Relaxed structures: F-43m ScPtSb(100) on Fd-3m Ge(100)

4 cells of ScPtSb(100) on 5 of Ge(100), with [011] along [01-3]; the film is strained by −0.2% and −0.2% in the plane and +0.3% along its normal. The learned potential PET-MAD placed the film on the substrate, for up to three pairs of terminations. DFT then relaxed up to 6 Å on each side of the interface, with the rest of the substrate held and the rest of the film rigid, and the same atoms of each slab alone.

The strained slab of F-43m ScPtSb(100) alone (28 Pt, 28 Sb and 28 Sc atoms), relaxed in r2SCAN+rVV10:
84
Lattice="4.0008 8.0016 0 -8.0016 4.0008 0 0 0 34.56" pbc="T T F"
Pt -4.189 2.4 6.649
Pt 1.812 4.4 6.649
Sb -2.036 1.323 7.657
Sb -6.341 3.475 7.658
Sb -0.34 5.475 7.658
Sb -4.037 7.324 7.657
Sc 0.794 2.362 7.834
Sc -3.17 4.437 7.833
Sc 2.832 6.437 7.833
Sc -1.206 8.363 7.834
Pt -1.189 3.398 9.387
Pt -5.19 5.399 9.387
Pt 0.811 7.399 9.387
Pt -3.19 9.399 9.387
Sc -2.193 1.399 10.908
Sb 0.811 2.397 10.945
Sc -6.187 3.396 10.908
Sb -3.19 4.397 10.946
Sc -0.185 5.396 10.908
Sb 2.811 6.398 10.946
Sc -4.193 7.4 10.908
Sb -1.189 8.398 10.946
Pt -0.19 0.395 12.511
Pt -4.191 2.395 12.511
Pt 1.81 4.396 12.511
Pt -2.191 6.396 12.511
Sb -2.191 1.395 14.101
Sc 0.81 2.395 14.101
Sb -6.192 3.396 14.101
Sc -3.191 4.396 14.101
Sb -0.19 5.396 14.101
Sc 2.81 6.396 14.101
Sb -4.191 7.396 14.101
Sc -1.191 8.396 14.101
Pt -1.191 3.396 15.69
Pt -5.191 5.396 15.69
Pt 0.81 7.396 15.69
Pt -3.191 9.397 15.69
Sc -2.191 1.395 17.28
Sb 0.81 2.395 17.28
Sc -6.192 3.396 17.28
Sb -3.191 4.396 17.28
Sc -0.19 5.396 17.28
Sb 2.81 6.396 17.28
Sc -4.191 7.396 17.28
Sb -1.191 8.396 17.28
Pt -0.19 0.395 18.869
Pt -4.191 2.395 18.869
Pt 1.81 4.396 18.869
Pt -2.191 6.396 18.869
Sb -2.191 1.395 20.458
Sc 0.81 2.395 20.458
Sb -6.192 3.396 20.458
Sc -3.191 4.396 20.458
Sb -0.19 5.396 20.458
Sc 2.81 6.396 20.458
Sb -4.191 7.396 20.458
Sc -1.191 8.396 20.458
Pt -1.191 3.396 22.048
Pt -5.191 5.396 22.048
Pt 0.81 7.396 22.048
Pt -3.191 9.397 22.048
Sc -2.197 1.392 23.637
Sb 0.803 2.395 23.614
Sc -6.193 3.4 23.637
Sb -3.191 4.393 23.614
Sc -0.192 5.4 23.637
Sb 2.81 6.393 23.614
Sc -4.198 7.394 23.637
Sb -1.197 8.396 23.614
Pt -0.194 0.397 25.198
Pt -4.195 2.396 25.2
Pt 1.806 4.396 25.2
Pt -2.194 6.399 25.198
Sc 0.829 2.38 26.722
Sc -3.224 4.409 26.717
Sc 2.778 6.409 26.717
Sc -1.171 8.381 26.722
Sb -2.277 1.236 26.905
Sb -6.119 3.553 26.909
Sb -0.118 5.554 26.909
Sb -4.277 7.237 26.905
Pt -1.199 3.397 27.908
Pt -3.199 9.399 27.908
